Relaxed structures from a DFT study of a free-standing (011) film of 8 cation layers cut from monoclinic (P21/c) Hf0.5Zr0.5O2; Hf and Zr in alternate planes, at -3% biaxial strain, bare

They can include metastable forms, forms that only their symmetry keeps from distorting, and reference structures, such as a clean host or a free molecule. Many lattices were held, and may come from another functional. Learned potentials proposed many of the starting structures, and made any amorphous part.

A bulk crystal (2 Hf, 8 O and 2 Zr atoms), relaxed in r2SCAN+rVV10 with the lattice of the film's plane held:
12
Lattice="4.954 0 0 0.8166 7.1399 0 0.0529 3.6454 3.7584" pbc="T T T"
O 5.209 5.992 0.162
Zr 1.639 2.698 0.659
O 2.629 4.589 0.923
Hf 2.023 6.573 0.962
O 3.591 8.038 1.054
O 4.789 3.424 1.179
O 1.008 7.351 2.549
O 2.235 2.743 2.731
Zr 3.806 4.222 2.802
O 3.192 6.219 2.832
Hf 4.181 8.093 3.111
O 0.64 4.771 3.587

A film (8 Hf, 32 O and 8 Zr atoms), relaxed in r2SCAN+rVV10:
48
Lattice="4.954 0 0 0.8166 7.1399 0 0 0 28.6" pbc="T T F"
O 1.537 2.887 7
O 3.724 0.487 7.517
O 1.892 6.409 7.688
Zr 2.347 4.423 7.938
Hf 1.988 1.16 7.975
O 4.31 4.75 8.313
O 2.895 2.691 9.148
Zr 5.214 6.629 9.128
O 0.452 1.396 9.512
O 1.358 4.782 9.728
Hf 4.696 3.304 9.779
O 2.594 0.049 9.857
O 3.78 4.208 11.282
Zr 1.655 1.008 11.401
O 0.886 6.69 11.357
O 0.993 3.012 11.528
Hf 1.967 4.92 11.805
O 3.431 1.593 12.211
O 3.07 6.459 12.605
Zr 4.462 3.147 13.131
Hf 4.864 7.034 13.343
O 5.452 5.047 13.361
O 0.655 1.354 13.469
O 2.644 3.863 13.633
O 3.06 0.69 14.951
O 5.077 3.205 15.172
O 1.092 6.677 15.247
Zr 1.688 4.677 15.266
Hf 1.265 1.419 15.494
O 3.498 5.219 16.003
O 2.322 2.947 16.4
Zr 4.571 6.788 16.809
O 4.733 1.573 17.084
Hf 4.082 3.561 17.212
O 1.92 0.348 17.307
O 0.709 5.006 17.278
O 3.119 4.501 18.738
Zr 1.037 1.272 18.845
O 5.197 6.897 18.896
O 5.281 3.195 19.085
O 2.855 1.829 19.461
Hf 1.335 5.069 19.466
O 2.264 6.89 20.282
Hf 3.388 0.112 20.639
Zr 3.754 3.396 20.681
O 4.688 5.301 20.922
O 2.008 4.037 21.081
O 4.217 1.623 21.6
